Crystal record: CdLaCuAsP (Cm)

CdLaCuAsP was derived from MgLaCuP2 (P3m1; itself a constructed crystal) by replacing 50% of the P by As in an ordered pattern, then replacing Mg by Cd.

Method
The geometry is from PBEsol (GPAW, 550 eV cutoff) under symmetry constraints. Single-point runs followed with the hybrid HSE06 (VASP). Values from the machine-learned potential PET-OMAD-S and r2SCAN (VASP) follow a separate relaxation.

Computing times, on virtual CPUs of a shared Intel Xeon server
Method | k-points | One run
PBEsol (GPAW) | 4×4×4 | 15 min on 8 CPUs
r2SCAN (VASP) | 4×4×4 | not given
HSE06 (VASP) | 2×2×2 | not given
HSEsol (VASP) | 2×2×2 | not given
PET-OMAD-S | n/a | under 1 s on 1 CPU
One run is the wall time to compute the 15-atom cell from scratch, at fixed geometry with those k-points, plus any analysis of its bands, orbitals and charges, which differs between methods.

The formation energy's elemental references include orthorhombic P.

Properties
Band gap (eV): PBEsol gives 0.07, HSE06 gives 0.56, r2SCAN gives 0.28
Formation energy (eV/atom): PBEsol gives −0.684, PET-OMAD-S gives −0.688
Volume per atom (Å³): PBEsol gives 21.36, PET-OMAD-S gives 21.46, r2SCAN gives 22.34
Bulk modulus (GPa): PET-OMAD-S gives 63

Stability
At 0 K, PET-OMAD-S finds no imaginary vibration at the zone centre.

Structure
data_CdLaCuAsP
_symmetry_space_group_name_H-M 'Cm'
_symmetry_Int_Tables_number 8
_cell_length_a 7.263
_cell_length_b 12.582
_cell_length_c 7.013
_cell_angle_alpha 90
_cell_angle_beta 90.58
_cell_angle_gamma 90
loop_
_atom_site_label
_atom_site_fract_x
_atom_site_fract_y
_atom_site_fract_z
Cd1 0.3445 0.327 0.3873
Cd2 0.3248 0 0.3984
As1 0.3299 0.3335 0.757
P1 0.3301 0 0.7615
As2 0.6685 0 0.2679
P2 0.1701 0.1662 0.2517
Cu1 0.6489 0 0.6821
Cu2 0.1696 0.1601 0.6879
La1 0.0028 0 0.0054
La2 0.4984 0.1657 0.0048